Relaxed structures from a DFT study of these cases:
- an O vacancy with added 2 H near the interface of amorphous Al2O3 on bixbyite In2O3(001)
- an O vacancy near the interface of amorphous Al2O3 on bixbyite In2O3(001)

They can include metastable forms and reference structures, such as a clean host or a free molecule. Learned potentials proposed many of the starting structures, and made any amorphous part.

A periodic cell (Al44H2In48O137, charge +1, net moment 1 μB), relaxed in r2SCAN:
231
Lattice="10.1571 0 0 0 10.1571 0 0 0 26.5713" pbc="T T T"
O 6.505 4.057 0.118
O 1.976 4.527 0.28
O 3.889 9.489 0.328
In 2.682 7.798 0.952
In 7.885 2.716 1.119
In 0.096 4.974 1.1
In 7.614 7.78 1.145
In 0.22 9.863 1.068
In 5.295 0.592 1.245
In 2.716 2.798 1.245
In 5.363 5.455 1.266
O 9.318 1.269 2.089
O 1.204 6.466 2.132
O 6.314 9.12 2.126
O 4.209 4.053 2.225
O 4.011 6.814 2.324
O 1.723 9.193 2.404
O 3.666 1.352 2.54
O 8.737 4.16 2.481
O 6.801 6.368 2.523
O 9.079 8.689 2.461
O 6.506 1.767 2.617
O 1.368 3.657 2.678
In 7.824 0.148 3.324
In 2.657 5.272 3.313
In 0.475 7.784 3.647
In 9.97 2.701 3.687
In 5.51 7.79 3.665
In 4.917 2.697 3.763
In 2.654 0.179 3.99
In 7.783 5.25 4.062
O 1.337 1.724 4.83
O 6.431 3.707 4.834
O 9.094 6.84 4.804
O 3.989 8.749 4.756
O 8.731 1.295 4.872
O 3.646 4.164 4.902
O 1.717 6.378 4.879
O 6.779 9.222 4.852
O 6.303 6.465 5.234
O 1.229 9.136 5.206
O 4.084 1.364 5.275
O 9.192 4.056 5.263
In 0.136 0.518 6.222
In 2.665 2.734 6.213
In 7.759 2.722 6.229
In 5.199 4.929 6.232
In 0.138 5.615 6.218
In 2.648 7.807 6.21
In 7.739 7.808 6.202
In 5.213 9.993 6.199
O 6.314 1.389 7.189
O 1.239 4.074 7.207
O 4.075 6.467 7.196
O 9.162 9.15 7.198
O 3.621 9.239 7.545
O 1.69 1.319 7.584
O 6.767 4.149 7.579
O 8.702 6.386 7.565
O 6.397 8.774 7.627
O 9.087 1.758 7.652
O 3.994 3.69 7.674
O 1.313 6.847 7.657
In 7.73 0.195 8.398
In 2.652 5.266 8.413
In 4.842 7.82 8.721
In 0.465 2.737 8.751
In 5.54 2.728 8.762
In 9.91 7.808 8.756
In 2.657 0.213 9.089
In 7.717 5.286 9.092
O 9.069 3.694 9.897
O 6.364 6.86 9.872
O 1.281 8.819 9.862
O 6.768 1.306 9.954
O 3.99 1.779 9.956
O 1.678 4.166 9.993
O 3.607 6.394 9.961
O 8.667 9.251 9.986
O 4.079 9.178 10.317
O 1.214 1.415 10.376
O 6.31 4.093 10.352
O 9.118 6.481 10.363
In 2.631 7.851 11.219
In 5.186 0.544 11.297
In 2.638 2.743 11.327
In 7.745 2.747 11.282
In 0.077 4.91 11.277
In 5.177 5.638 11.271
In 7.653 7.829 11.289
In 0.071 10.044 11.282
O 1.213 6.439 12.23
O 4.071 4.103 12.311
O 9.154 1.413 12.428
O 6.228 9.169 12.378
O 6.404 1.8 12.63
O 1.626 9.204 12.617
O 8.71 4.189 12.737
O 6.668 6.449 12.672
O 3.917 6.931 12.69
O 8.991 8.786 12.715
O 3.595 1.384 12.841
O 1.328 3.723 12.786
In 7.657 0.199 13.447
In 2.672 5.345 13.389
In 0.33 7.694 13.638
In 4.893 2.75 13.82
In 9.973 2.8 13.886
In 5.364 7.79 13.919
In 2.53 0.122 14.183
In 7.489 5.219 14.172
H 6.16 3.94 14.356
O 8.882 6.665 14.917
O 4.264 9.311 14.931
O 0.991 1.437 15.011
O 7.055 8.849 15.049
O 1.777 6.635 15.093
O 3.436 4.56 15.183
O 8.608 0.798 15.345
O 5.993 1.482 15.274
O 0.96 9.054 15.275
O 5.791 6.212 15.367
O 8.604 3.519 15.498
H 6.644 9.359 15.774
Al 7.53 2.092 15.922
Al 10.139 0.21 16.023
Al 8.07 7.758 16.011
Al 4.774 0.426 16.072
O 3.322 1.379 16.101
O 1.053 3.792 16.116
Al 4.713 5.163 16.302
Al 2.067 5.267 16.282
Al 0.977 7.65 16.418
Al 1.82 2.18 16.605
Al 9.666 4.538 16.811
O 9.406 8.554 16.919
O 5.229 3.723 17.106
O 0.498 6.034 17.115
O 7.087 7.565 17.408
O 5.664 9.926 17.445
O 0.664 1.004 17.488
O 8.011 4.96 17.494
O 3.344 5.753 17.47
O 7.451 1.998 17.655
O 1.432 8.384 18
O 2.459 2.913 18.229
Al 4.266 3.178 18.429
O 9.801 3.657 18.41
Al 8.014 3.436 18.532
Al 7.638 6.303 18.5
Al 5.873 8.279 18.553
Al 6.521 0.83 18.715
Al 9.909 8.205 18.654
O 4.161 7.935 18.82
Al 0.822 0.727 19.261
O 4.989 1.737 19.323
Al 1.161 3.551 19.343
Al 3.413 6.116 19.336
Al 2.654 8.664 19.252
O 6.232 6.593 19.43
O 8.97 6.966 19.519
O 4.333 4.48 19.636
O 6.824 9.414 19.564
O 2.513 0.224 19.652
O 9.738 9.631 19.655
O 6.929 3.935 19.758
O 7.72 1.456 20.087
O 1.927 4.904 20.139
O 0.452 2.149 20.243
O 2.142 7.303 20.222
Al 5.962 5.324 20.639
Al 3.986 0.986 20.745
Al 8.195 9.888 20.724
Al 6.534 2.59 20.972
O 4.317 6.269 21.151
Al 8.602 6.797 21.347
Al 3.743 4.173 21.383
O 3.131 2.438 21.466
Al 9.33 2.273 21.595
Al 1.717 6.145 21.601
O 5.578 1.229 21.731
O 3.766 9.499 21.732
O 5.48 3.946 21.817
O 7.336 5.689 21.758
O 7.894 8.395 21.802
O 9.181 0.55 22.05
O 10.106 6.113 22
O 7.821 2.975 22.122
Al 4.02 7.713 22.173
O 0.194 3.409 22.503
O 2.528 4.659 22.591
Al 1.869 2.86 22.808
O 2.426 7.349 22.818
O 1.518 0.983 22.93
Al 6.988 4.24 23.128
Al 2.964 0.004 23.176
Al 0.039 0.089 23.422
Al 10.009 4.958 23.422
Al 6.952 8.313 23.369
Al 5.753 1.201 23.489
O 5.239 7.744 23.468
O 0.135 8.575 23.936
O 6.92 10.039 23.986
O 4.123 0.945 24.097
O 6.201 2.744 24.166
O 8.477 4.693 24.183
O 6.162 5.409 24.173
O 7.981 7.388 24.428
O 0.914 5.883 24.546
Al 1.785 7.706 24.521
O 1.691 3.184 24.585
O 2.53 9.354 24.625
O 9.522 1.083 24.781
Al 4.858 6.361 24.895
Al 2.363 4.898 25.19
O 4.137 4.593 25.283
Al 7.518 5.813 25.283
Al 7.951 0.386 25.381
O 3.162 6.815 25.431
Al 9.473 7.801 25.402
Al 0.5 2.287 25.574
Al 5.297 3.281 25.584
Al 3.244 0.489 25.737
O 6.044 6.754 26.285
O 0.908 8.096 26.304
O 8.633 9.175 26.3
O 4.238 2.023 26.42
O 1.617 1.19 26.508
O 6.955 1.206 26.508
O 8.818 6.369 26.544
O 9.611 3.252 26.554

A periodic cell (Al44H2In48O137, charge +1, net moment 1 μB), relaxed in r2SCAN:
231
Lattice="10.1571 0 0 0 10.1571 0 0 0 26.5713" pbc="T T T"
O 6.507 4.062 0.096
O 1.963 4.514 0.262
O 3.886 9.487 0.323
In 2.685 7.786 0.941
In 7.882 2.713 1.104
In 0.09 4.973 1.077
In 7.608 7.769 1.136
In 0.218 9.846 1.054
In 5.297 0.584 1.231
In 2.714 2.792 1.231
In 5.356 5.447 1.253
O 9.32 1.256 2.075
O 1.209 6.45 2.125
O 6.313 9.11 2.121
O 4.213 4.04 2.217
O 4.012 6.803 2.323
O 1.727 9.18 2.395
O 3.672 1.344 2.531
O 8.746 4.146 2.47
O 6.802 6.35 2.515
O 9.082 8.672 2.455
O 6.513 1.755 2.607
O 1.378 3.643 2.673
In 7.831 0.133 3.308
In 2.664 5.255 3.301
In 0.485 7.769 3.635
In 4.926 2.683 3.75
In 9.983 2.679 3.667
In 5.523 7.768 3.656
In 2.671 0.159 3.975
In 7.796 5.23 4.048
O 1.354 1.704 4.819
O 6.449 3.683 4.824
O 9.114 6.812 4.79
O 4.008 8.728 4.75
O 6.799 9.197 4.842
O 8.75 1.27 4.859
O 3.661 4.145 4.896
O 1.734 6.357 4.872
O 6.321 6.442 5.228
O 1.255 9.111 5.197
O 4.106 1.34 5.266
O 9.213 4.032 5.251
In 0.161 0.494 6.202
In 2.689 2.707 6.202
In 7.784 2.695 6.212
In 5.223 4.901 6.222
In 0.165 5.584 6.204
In 2.674 7.779 6.199
In 7.764 7.78 6.186
In 5.237 9.968 6.186
O 6.344 1.358 7.175
O 1.267 4.046 7.209
O 4.1 6.434 7.195
O 9.198 9.117 7.177
O 8.738 6.359 7.546
O 3.654 9.202 7.54
O 1.725 1.281 7.574
O 9.118 1.728 7.637
O 6.795 4.117 7.564
O 1.35 6.815 7.65
O 6.426 8.746 7.614
O 4.021 3.658 7.669
In 7.769 0.156 8.372
In 2.683 5.234 8.415
In 0.506 2.693 8.739
In 5.571 2.693 8.745
In 4.878 7.78 8.711
In 9.955 7.779 8.738
In 2.693 0.167 9.08
In 7.763 5.248 9.068
O 6.412 6.82 9.838
O 6.808 1.258 9.931
O 4.034 1.732 9.95
O 9.124 3.667 9.87
O 1.334 8.764 9.88
O 1.729 4.12 10.006
O 3.641 6.351 9.977
O 8.722 9.216 9.957
O 6.359 4.041 10.335
O 9.178 6.436 10.333
O 4.118 9.123 10.314
O 1.259 1.359 10.36
In 7.813 2.688 11.232
In 5.228 5.59 11.243
In 5.243 0.482 11.261
In 2.669 2.674 11.329
In 0.134 4.881 11.269
In 2.676 7.813 11.254
In 7.731 7.789 11.252
In 0.136 9.978 11.287
O 4.135 4.038 12.314
O 1.238 6.416 12.268
O 6.306 9.132 12.345
O 9.22 1.374 12.372
O 6.486 1.748 12.608
O 6.733 6.399 12.59
O 8.767 4.12 12.691
O 3.978 6.885 12.722
O 9.085 8.741 12.686
O 1.681 9.156 12.683
O 3.622 1.279 12.818
O 1.374 3.654 12.814
In 2.707 5.29 13.344
In 7.759 0.138 13.423
In 4.951 2.607 13.736
In 0.411 7.677 13.761
In 9.992 2.705 13.905
In 5.469 7.796 13.883
In 7.683 5.264 14.071
In 2.561 0.064 14.259
H 6.106 3.885 14.524
O 8.918 6.765 14.818
O 4.336 9.289 14.946
O 7.139 8.837 15.031
O 1.055 1.391 15.066
O 3.622 4.458 15.139
O 1.802 6.397 15.136
O 8.728 0.89 15.222
O 6.002 6.172 15.218
O 6.038 1.48 15.287
O 8.607 3.583 15.44
O 1.081 8.894 15.467
H 6.715 9.348 15.745
Al 5.237 4.755 15.803
Al 7.608 2.086 15.896
Al 10.152 0.117 16.127
Al 4.816 0.422 16.091
O 3.36 1.377 16.149
Al 8.231 7.81 16.074
O 1.04 3.881 16.192
Al 2.344 5.052 16.197
Al 1.441 7.406 16.649
Al 1.82 2.154 16.651
Al 9.636 4.73 16.86
O 9.165 9.013 16.993
O 5.22 3.738 17.141
O 10.061 6.519 17.149
O 7.092 7.536 17.364
O 0.665 1.06 17.532
O 7.907 4.906 17.466
O 5.674 9.922 17.463
O 7.498 1.99 17.631
O 2.643 6.086 17.567
O 1.386 8.488 18.076
O 2.474 2.99 18.212
O 9.805 3.821 18.447
Al 4.275 3.198 18.46
Al 8.02 3.434 18.535
Al 7.613 6.286 18.475
Al 9.807 8.181 18.51
Al 5.86 8.262 18.546
Al 6.546 0.817 18.711
O 4.114 7.95 18.831
Al 0.765 0.69 19.288
O 4.996 1.765 19.332
Al 3.265 6.167 19.347
Al 2.619 8.705 19.335
Al 1.154 3.567 19.364
O 6.205 6.608 19.408
O 8.896 6.982 19.534
O 4.276 4.58 19.558
O 6.802 9.405 19.573
O 2.49 0.274 19.692
O 6.886 3.93 19.728
O 9.711 9.58 19.668
O 7.706 1.459 20.077
O 0.399 2.161 20.213
O 1.918 4.899 20.223
O 2.106 7.328 20.287
Al 5.916 5.34 20.603
Al 8.192 9.859 20.712
Al 3.953 1.016 20.751
Al 6.485 2.592 20.945
O 4.275 6.261 21.181
Al 8.559 6.801 21.327
O 3.089 2.488 21.435
Al 3.675 4.25 21.362
Al 9.286 2.276 21.581
O 5.539 1.236 21.728
O 7.289 5.689 21.743
Al 1.67 6.175 21.659
O 3.74 9.493 21.73
O 5.42 3.953 21.762
O 7.865 8.394 21.82
O 9.156 0.554 22.046
O 10.059 6.118 22.015
O 7.776 2.986 22.097
Al 3.997 7.713 22.186
O 0.164 3.402 22.501
O 2.5 4.679 22.652
Al 1.845 2.862 22.8
O 1.505 0.977 22.91
O 2.406 7.367 22.855
Al 6.948 4.26 23.093
Al 2.941 10.148 23.179
Al 0.022 0.088 23.408
Al 9.97 4.952 23.421
Al 6.929 8.313 23.374
Al 5.733 1.202 23.48
O 5.212 7.753 23.484
O 0.112 8.575 23.939
O 6.9 10.042 23.986
O 4.106 0.934 24.093
O 6.167 2.754 24.143
O 8.437 4.684 24.171
O 6.126 5.412 24.163
O 7.95 7.381 24.435
Al 1.76 7.717 24.545
O 1.679 3.16 24.581
O 0.878 5.876 24.555
O 2.495 9.367 24.641
O 9.513 1.073 24.78
Al 4.834 6.37 24.895
Al 2.34 4.879 25.159
O 4.119 4.601 25.298
Al 7.487 5.796 25.279
Al 7.941 0.378 25.373
O 3.141 6.826 25.445
Al 9.449 7.788 25.392
Al 0.489 2.272 25.572
Al 5.284 3.291 25.568
Al 3.237 0.491 25.734
O 6.025 6.753 26.285
O 0.885 8.085 26.309
O 8.616 9.167 26.298
O 4.236 2.023 26.412
O 1.61 1.186 26.517
O 6.949 1.206 26.499
O 9.6 3.248 26.542
O 8.8 6.355 26.539

A periodic cell (Al44H2In48O137, charge +1, net moment 1 μB), relaxed in r2SCAN:
231
Lattice="10.1571 0 0 0 10.1571 0 0 0 26.5713" pbc="T T T"
O 6.515 4.072 0.099
O 1.976 4.522 0.281
O 3.895 9.487 0.331
In 2.687 7.795 0.951
In 7.891 2.723 1.113
In 0.1 4.979 1.097
In 7.62 7.783 1.148
In 0.225 9.857 1.065
In 5.3 0.594 1.245
In 2.722 2.8 1.247
In 5.371 5.463 1.269
O 9.329 1.273 2.079
O 1.214 6.469 2.13
O 6.324 9.126 2.126
O 4.221 4.055 2.215
O 4.022 6.821 2.329
O 1.736 9.199 2.4
O 3.681 1.361 2.538
O 8.749 4.164 2.475
O 6.811 6.372 2.521
O 9.091 8.691 2.459
O 6.52 1.775 2.611
O 1.383 3.666 2.679
In 7.842 0.159 3.318
In 2.671 5.281 3.31
In 0.497 7.796 3.645
In 9.988 2.707 3.679
In 5.526 7.799 3.666
In 4.941 2.712 3.757
In 2.674 0.19 3.986
In 7.809 5.263 4.058
O 1.364 1.74 4.824
O 6.46 3.721 4.827
O 9.12 6.852 4.798
O 4.014 8.769 4.754
O 6.803 9.235 4.846
O 8.756 1.307 4.865
O 3.676 4.184 4.892
O 1.746 6.397 4.877
O 6.335 6.484 5.229
O 1.257 9.15 5.203
O 4.113 1.381 5.267
O 9.225 4.072 5.256
In 0.17 0.538 6.215
In 7.795 2.74 6.222
In 2.7 2.754 6.202
In 5.231 4.951 6.222
In 0.172 5.631 6.212
In 2.68 7.828 6.208
In 7.77 7.827 6.194
In 5.246 10.017 6.192
O 6.351 1.413 7.177
O 1.285 4.098 7.197
O 4.117 6.496 7.19
O 9.195 9.169 7.187
O 3.66 9.266 7.545
O 1.737 1.337 7.574
O 9.132 1.777 7.644
O 6.808 4.178 7.566
O 8.743 6.412 7.555
O 6.435 8.799 7.621
O 4.036 3.717 7.661
O 1.351 6.867 7.653
In 7.769 0.215 8.384
In 2.701 5.296 8.404
In 0.529 2.754 8.735
In 5.59 2.767 8.748
In 9.953 7.838 8.743
In 4.878 7.861 8.721
In 2.713 0.251 9.089
In 7.762 5.314 9.077
O 9.139 3.733 9.843
O 6.816 1.342 9.928
O 4.042 1.831 9.94
O 6.411 6.894 9.862
O 1.329 8.849 9.85
O 1.748 4.189 9.982
O 3.648 6.448 9.951
O 8.719 9.283 9.978
O 4.126 9.229 10.335
O 1.285 1.45 10.377
O 6.377 4.127 10.355
O 9.164 6.508 10.35
In 7.853 2.749 11.216
In 0.159 4.946 11.235
In 5.22 5.688 11.25
In 2.667 7.893 11.218
In 5.225 0.634 11.303
In 2.715 2.782 11.347
In 7.71 7.853 11.274
In 0.137 10.068 11.267
O 1.254 6.478 12.222
O 4.094 4.206 12.273
O 6.304 9.254 12.313
O 9.252 1.424 12.42
O 6.543 1.833 12.6
O 8.829 4.179 12.648
O 1.676 9.256 12.627
O 6.657 6.537 12.699
O 3.925 6.983 12.708
O 9.038 8.8 12.703
O 1.392 3.753 12.787
O 3.75 1.516 12.868
In 7.744 0.224 13.426
In 2.692 5.378 13.411
In 0.353 7.708 13.642
In 5.214 3.005 13.771
In 5.367 7.991 13.786
In 10.045 2.824 13.872
In 7.47 5.02 14.016
In 2.586 0.246 14.139
H 5.324 5.69 14.634
O 8.788 6.574 14.853
O 4.284 9.404 14.884
O 1.016 1.444 15.012
O 7.041 8.822 15.016
O 1.71 6.631 15.098
O 3.333 4.575 15.248
O 8.619 0.743 15.347
O 6.024 1.535 15.262
O 0.958 9.051 15.281
O 5.394 6.292 15.4
O 8.648 3.448 15.489
H 6.633 9.327 15.75
Al 7.572 2.05 15.927
Al 0.01 0.215 16
Al 8.054 7.7 15.959
Al 4.793 0.496 16.053
O 3.311 1.372 16.189
O 1.006 3.759 16.161
Al 1.948 5.266 16.294
Al 0.918 7.651 16.423
Al 4.508 5.116 16.47
Al 1.81 2.172 16.645
Al 9.6 4.498 16.808
O 9.359 8.487 16.908
O 0.403 6.018 17.093
O 5.147 3.713 17.194
O 7.001 7.477 17.317
O 5.667 9.915 17.405
O 0.634 0.987 17.493
O 7.939 4.901 17.476
O 3.188 5.731 17.553
O 7.431 1.97 17.657
O 1.381 8.35 18.015
O 2.4 2.881 18.288
O 9.743 3.651 18.435
Al 4.199 3.111 18.499
Al 7.963 3.406 18.544
Al 7.592 6.268 18.46
Al 5.836 8.249 18.509
Al 9.854 8.187 18.649
Al 6.497 0.791 18.706
O 4.128 7.927 18.803
Al 2.622 8.646 19.246
Al 0.79 0.713 19.269
O 4.948 1.672 19.336
Al 1.098 3.549 19.368
Al 3.322 6.073 19.397
O 6.187 6.55 19.392
O 8.911 6.943 19.498
O 6.82 9.36 19.521
O 2.473 0.199 19.669
O 4.262 4.437 19.685
O 9.702 9.613 19.652
O 6.867 3.893 19.763
O 7.667 1.414 20.088
O 1.84 4.922 20.146
O 0.411 2.131 20.259
O 2.127 7.307 20.258
Al 5.927 5.303 20.63
Al 8.163 9.863 20.719
Al 3.958 0.948 20.765
Al 6.512 2.557 20.986
O 4.298 6.254 21.16
Al 8.564 6.779 21.334
Al 3.743 4.136 21.438
O 3.114 2.411 21.493
Al 9.318 2.252 21.622
Al 1.677 6.138 21.623
O 5.554 1.204 21.747
O 7.306 5.668 21.742
O 3.741 9.482 21.749
O 5.47 3.925 21.841
O 7.859 8.376 21.8
O 10.066 6.106 22.01
O 9.154 0.526 22.054
O 7.806 2.958 22.12
Al 3.995 7.698 22.178
O 0.175 3.395 22.524
O 2.502 4.643 22.596
Al 1.846 2.837 22.822
O 2.408 7.329 22.838
O 1.493 0.964 22.936
Al 6.968 4.229 23.126
Al 2.941 10.147 23.191
Al 0.017 0.068 23.425
Al 9.981 4.949 23.431
Al 6.933 8.296 23.377
Al 5.736 1.183 23.504
O 5.217 7.733 23.473
O 0.12 8.557 23.94
O 6.904 10.023 23.997
O 4.103 0.934 24.107
O 6.19 2.729 24.169
O 8.452 4.676 24.186
O 6.145 5.402 24.17
O 7.964 7.37 24.431
Al 1.77 7.696 24.538
O 1.691 3.162 24.594
O 0.898 5.863 24.551
O 2.512 9.344 24.642
O 9.512 1.071 24.784
Al 4.843 6.355 24.895
Al 2.352 4.882 25.187
O 4.125 4.584 25.27
Al 7.495 5.792 25.295
Al 7.941 0.377 25.385
O 3.15 6.807 25.442
Al 9.456 7.786 25.403
Al 0.494 2.272 25.579
Al 5.292 3.284 25.583
Al 3.239 0.484 25.746
O 6.03 6.753 26.282
O 0.894 8.08 26.308
O 8.624 9.166 26.299
O 4.239 2.024 26.422
O 1.614 1.181 26.515
O 6.954 1.21 26.509
O 9.612 3.255 26.548
O 8.807 6.359 26.546

A periodic cell (Al44H2In48O137, charge +1, net moment 1 μB), relaxed in r2SCAN:
231
Lattice="10.1571 0 0 0 10.1571 0 0 0 26.5713" pbc="T T T"
O 6.504 4.062 0.093
O 1.967 4.524 0.275
O 3.886 9.481 0.34
In 2.679 7.783 0.951
In 7.88 2.711 1.103
In 0.087 4.973 1.085
In 7.609 7.767 1.14
In 0.214 9.843 1.06
In 5.296 0.584 1.241
In 2.709 2.795 1.24
In 5.355 5.448 1.257
O 9.316 1.258 2.075
O 1.204 6.454 2.13
O 6.315 9.111 2.123
O 4.21 4.043 2.217
O 4.012 6.804 2.327
O 1.724 9.183 2.398
O 3.67 1.348 2.536
O 8.739 4.147 2.469
O 6.8 6.353 2.516
O 9.079 8.674 2.458
O 6.511 1.76 2.607
O 1.372 3.65 2.675
In 7.829 0.138 3.311
In 2.662 5.26 3.305
In 0.484 7.776 3.641
In 9.977 2.686 3.67
In 5.521 7.776 3.659
In 4.925 2.69 3.753
In 2.667 0.167 3.979
In 7.796 5.239 4.05
O 4.006 8.74 4.746
O 1.352 1.715 4.816
O 6.447 3.694 4.821
O 9.11 6.823 4.792
O 6.793 9.209 4.845
O 8.744 1.283 4.857
O 3.661 4.155 4.894
O 1.735 6.368 4.871
O 9.211 4.043 5.25
O 6.322 6.455 5.226
O 1.253 9.122 5.197
O 4.104 1.351 5.268
In 0.156 0.508 6.201
In 2.687 2.72 6.202
In 7.779 2.709 6.212
In 5.222 4.917 6.221
In 0.163 5.599 6.203
In 2.677 7.792 6.197
In 7.758 7.794 6.191
In 5.233 9.98 6.191
O 6.337 1.376 7.181
O 1.27 4.064 7.199
O 4.107 6.456 7.191
O 9.188 9.135 7.164
O 8.738 6.377 7.548
O 3.65 9.218 7.532
O 1.716 1.299 7.566
O 9.11 1.744 7.632
O 6.799 4.139 7.558
O 1.349 6.831 7.64
O 6.421 8.76 7.622
O 4.022 3.679 7.662
In 7.757 0.182 8.377
In 2.689 5.258 8.408
In 0.494 2.721 8.729
In 5.573 2.725 8.747
In 4.872 7.803 8.726
In 9.958 7.803 8.725
In 2.683 0.182 9.071
In 7.779 5.259 9.071
O 4.018 1.761 9.922
O 9.129 3.691 9.87
O 6.419 6.833 9.857
O 1.331 8.777 9.872
O 8.725 9.24 9.924
O 6.802 1.299 9.951
O 1.722 4.151 9.987
O 3.643 6.38 9.964
O 1.248 1.39 10.337
O 6.369 4.076 10.322
O 9.203 6.461 10.337
O 4.094 9.159 10.306
In 7.743 7.81 11.231
In 5.206 0.549 11.259
In 2.658 2.702 11.306
In 7.798 2.731 11.252
In 0.173 4.913 11.274
In 5.246 5.613 11.257
In 2.676 7.825 11.257
In 0.127 10.018 11.256
O 4.122 4.049 12.208
O 6.303 9.175 12.203
O 9.203 1.397 12.377
O 1.259 6.433 12.365
O 8.789 4.137 12.639
O 9.091 8.784 12.623
O 1.679 9.205 12.645
O 6.451 1.854 12.682
O 6.781 6.411 12.682
O 4.037 6.899 12.677
O 3.593 1.276 12.811
O 1.423 3.673 12.821
In 7.721 0.149 13.378
In 2.791 5.298 13.416
In 0.415 7.787 13.747
In 4.836 2.679 13.758
In 5.502 7.888 13.799
In 10.032 2.727 13.894
In 8.001 5.412 14.08
In 2.545 0.058 14.269
O 4.186 4.369 14.908
O 8.932 7.056 14.887
O 6.972 9.003 14.88
O 4.191 9.099 14.969
O 1.048 1.386 15.095
O 8.688 1.052 15.226
O 5.763 1.39 15.263
H 6.802 3.51 15.252
O 9.224 4.111 15.346
O 2.227 6.228 15.266
O 6.061 6.121 15.37
O 1.115 8.863 15.456
Al 7.299 1.873 15.867
Al 8.061 8.188 15.942
Al 0.019 0.146 16.118
Al 4.766 0.178 16.099
H 6.362 6.712 16.125
Al 5.832 4.545 16.194
O 3.319 1.161 16.281
O 1.6 3.835 16.319
Al 3.07 4.888 16.325
Al 0.04 4.728 16.69
Al 1.678 7.257 16.673
Al 1.892 2.07 16.752
O 9.146 9.075 16.985
O 4.549 3.955 17.206
O 0.117 6.448 17.15
O 7.023 7.531 17.231
O 7.332 4.805 17.332
O 5.606 9.869 17.548
O 0.619 1.055 17.554
O 7.307 2.006 17.592
O 2.854 6.078 17.658
O 1.457 8.454 18.029
O 9.713 3.92 18.272
Al 7.57 6.259 18.34
Al 7.95 3.46 18.398
Al 9.874 8.128 18.409
O 2.358 2.781 18.473
Al 5.824 8.26 18.572
Al 4.084 3.124 18.656
Al 6.484 0.764 18.754
O 4.121 7.999 18.958
Al 0.74 0.713 19.308
O 6.178 6.55 19.314
O 4.956 1.729 19.379
Al 1.022 3.61 19.369
Al 3.291 6.173 19.434
O 8.863 6.929 19.401
Al 2.59 8.714 19.364
O 6.838 9.333 19.564
O 9.744 9.519 19.638
O 6.902 3.879 19.714
O 4.232 4.516 19.709
O 2.434 0.265 19.774
O 7.661 1.389 20.058
O 0.25 2.205 20.175
O 1.79 4.936 20.198
O 2.103 7.339 20.328
Al 5.932 5.314 20.583
Al 8.225 9.821 20.68
Al 3.932 0.981 20.811
Al 6.51 2.55 20.947
O 4.311 6.273 21.197
Al 8.56 6.78 21.246
O 3.111 2.471 21.518
Al 3.741 4.213 21.482
Al 9.29 2.266 21.623
O 7.302 5.677 21.695
Al 1.645 6.166 21.655
O 5.54 1.219 21.75
O 5.478 3.938 21.803
O 7.891 8.364 21.795
O 3.734 9.494 21.775
O 9.176 0.531 22.026
O 10.036 6.12 22.004
O 7.781 2.955 22.108
Al 3.992 7.715 22.2
O 0.167 3.4 22.524
O 2.494 4.681 22.651
Al 1.841 2.858 22.832
O 1.496 0.975 22.933
O 2.405 7.346 22.871
Al 6.943 4.236 23.098
Al 2.933 10.148 23.214
Al 0.016 0.071 23.413
Al 9.95 4.964 23.419
Al 6.947 8.292 23.357
Al 5.737 1.182 23.5
O 5.22 7.753 23.488
O 0.112 8.565 23.947
O 6.916 10.024 23.98
O 4.11 0.922 24.122
O 6.125 5.411 24.149
O 6.168 2.738 24.157
O 8.426 4.671 24.17
O 7.955 7.367 24.436
O 1.688 3.157 24.603
O 0.868 5.868 24.555
Al 1.757 7.708 24.554
O 2.487 9.36 24.666
O 9.508 1.068 24.777
Al 4.835 6.368 24.891
Al 2.338 4.885 25.175
O 4.117 4.592 25.282
Al 7.479 5.788 25.281
Al 7.94 0.366 25.377
Al 9.447 7.775 25.398
O 3.138 6.813 25.45
Al 0.486 2.266 25.578
Al 5.278 3.281 25.576
Al 3.234 0.486 25.758
O 6.022 6.745 26.281
O 0.881 8.071 26.316
O 8.617 9.159 26.301
O 4.231 2.023 26.427
O 1.604 1.182 26.526
O 6.947 1.198 26.5
O 9.6 3.247 26.543
O 8.794 6.346 26.543
